Relaxed structures from a DFT study of Fe in place of Ti paired with a vacancy of O at the 180° domain wall on (100) in tetragonal PbTiO3

They can include metastable forms and reference structures, such as a clean host or a free molecule. Learned potentials proposed many of the starting structures, and made any amorphous part.

The defect with the wall at one place (FeO107Pb36Ti35, charge +1, net moment 5 μB), relaxed in r2SCAN+rVV10:
179
Lattice="8.2658 0 0 0 7.8106 0 0.0004 0.0001 35.1343" pbc="T T T"
Pb 4.087 0.192 0.016
Pb 8.222 0.192 0.014
O 2.052 1.874 -0.001
O 6.185 1.874 -0.001
Pb 4.083 4.097 0.017
Pb 8.221 4.098 0.014
O 2.052 5.78 -0.001
O 6.187 5.78 -0.001
O 0.082 1.927 1.917
O 4.215 1.927 1.916
Ti 1.891 2.01 1.945
Ti 6.024 2.01 1.944
O 0.081 5.833 1.919
O 4.215 5.833 1.916
Ti 1.891 5.915 1.946
Ti 6.025 5.915 1.944
O 2.157 3.886 1.959
O 6.29 3.886 1.961
O 2.156 7.791 1.96
O 6.289 7.791 1.961
Pb 3.772 0.031 3.906
Pb 7.906 0.032 3.905
O 2.189 1.932 3.903
O 6.321 1.931 3.904
Pb 3.772 3.938 3.906
Pb 7.905 3.938 3.905
O 2.19 5.837 3.904
O 6.32 5.837 3.905
Ti 1.866 1.954 5.849
Ti 6 1.954 5.849
Ti 6.001 5.859 5.85
O 0.095 1.941 5.851
O 4.229 1.941 5.851
O 2.189 3.896 5.855
O 6.324 3.896 5.86
O 0.094 5.846 5.85
O 4.23 5.846 5.854
Ti 1.865 5.859 5.853
O 2.189 7.801 5.855
O 6.324 7.801 5.86
O 2.187 1.942 7.806
O 6.325 1.942 7.81
Pb 3.771 3.904 7.798
Pb 7.906 3.901 7.798
O 2.184 5.847 7.808
O 6.326 5.847 7.812
Pb 3.771 7.807 7.798
Pb 7.906 7.809 7.798
Ti 1.868 1.945 9.747
Ti 5.999 1.945 9.749
O 0.098 1.942 9.764
O 4.231 1.942 9.753
O 2.192 3.895 9.763
O 6.324 3.896 9.769
O 0.097 5.848 9.784
Ti 1.871 5.85 9.761
O 4.232 5.848 9.755
Ti 6.001 5.85 9.752
O 2.192 7.801 9.763
O 6.324 7.8 9.769
O 2.195 1.942 11.707
O 6.316 1.942 11.721
Pb 3.776 3.914 11.69
Pb 7.911 3.91 11.687
O 2.219 5.847 11.709
O 6.309 5.847 11.73
Pb 3.776 7.784 11.69
Pb 7.911 7.788 11.687
Ti 1.87 1.942 13.627
Ti 6.011 1.942 13.641
O 0.094 5.847 13.634
O 0.096 1.941 13.671
O 4.236 1.941 13.692
O 2.196 3.889 13.653
O 6.342 3.892 13.695
Ti 1.861 5.849 13.685
O 4.259 5.846 13.712
Ti 6.025 5.848 13.678
O 2.196 7.804 13.652
O 6.341 7.802 13.695
Pb 7.923 0.04 15.574
Pb 3.746 0.052 15.572
O 2.194 1.939 15.601
O 6.367 1.94 15.616
Pb 3.742 3.841 15.571
Pb 7.924 3.848 15.57
O 2.127 5.845 15.605
O 6.424 5.844 15.675
O 0.078 1.937 17.567
Ti 1.845 1.948 17.575
O 4.274 1.938 17.567
Ti 6.044 1.951 17.575
O 2.141 3.884 17.558
O 6.391 3.931 17.559
O 4.178 5.844 17.579
Fe 2.239 5.856 17.573
Ti 5.939 5.852 17.575
O 2.145 7.807 17.563
O 6.389 7.757 17.56
O 6.42 5.835 19.449
O 2.18 1.932 19.527
O 6.348 1.931 19.507
O 2.097 5.824 19.527
Pb 3.747 0.08 19.592
Pb 7.914 0.063 19.584
Pb 3.728 3.866 19.591
Pb 7.911 3.873 19.592
O 6.276 3.879 21.418
O 4.217 5.817 21.435
O 6.262 7.787 21.409
O 0.054 1.921 21.473
O 4.197 1.926 21.463
Ti 1.866 1.985 21.523
Ti 6.016 1.992 21.512
O 2.129 3.875 21.471
O 0.051 5.829 21.525
Ti 1.857 5.902 21.454
Ti 6.026 5.898 21.481
O 2.127 7.792 21.466
O 1.984 1.89 23.433
O 6.119 1.875 23.414
Pb 4.114 4.098 23.441
O 2.021 5.773 23.43
O 6.099 5.801 23.403
Pb 0.033 0.139 23.512
Pb 4.168 0.151 23.49
Pb 0.041 4.079 23.486
O 3.982 1.926 25.336
O 8.108 1.925 25.335
O 3.989 5.838 25.343
O 8.107 5.844 25.309
Ti 2.178 2.004 25.392
Ti 6.303 2.012 25.384
O 1.898 3.888 25.381
O 6.04 3.89 25.363
Ti 2.18 5.908 25.374
Ti 6.294 5.906 25.377
O 1.896 7.793 25.365
O 6.026 7.791 25.36
O 1.878 1.928 27.325
O 6.011 1.932 27.319
O 1.871 5.841 27.323
O 6.02 5.838 27.316
Pb 0.295 0.03 27.366
Pb 4.431 0.033 27.363
Pb 0.297 3.94 27.363
Pb 4.429 3.94 27.361
O 3.978 1.94 29.272
O 8.111 1.94 29.273
Ti 2.206 1.963 29.294
Ti 6.338 1.963 29.293
O 1.883 3.895 29.266
O 6.016 3.896 29.265
O 3.979 5.844 29.266
O 8.111 5.844 29.276
Ti 2.206 5.868 29.288
Ti 6.338 5.868 29.293
O 1.882 7.801 29.271
O 6.016 7.801 29.266
O 1.892 1.93 31.226
O 6.024 1.93 31.224
O 1.894 5.833 31.225
O 6.023 5.835 31.223
Pb 0.305 0.037 31.255
Pb 4.437 0.038 31.255
Pb 0.304 3.945 31.255
Pb 4.436 3.944 31.255
O 4.005 1.924 33.206
O 8.138 1.924 33.207
Ti 2.193 2.01 33.197
Ti 6.325 2.01 33.198
O 1.937 3.884 33.165
O 6.069 3.884 33.162
O 4.006 5.829 33.207
O 8.137 5.829 33.205
Ti 2.193 5.915 33.196
Ti 6.324 5.915 33.198
O 1.936 7.789 33.163
O 6.069 7.789 33.162
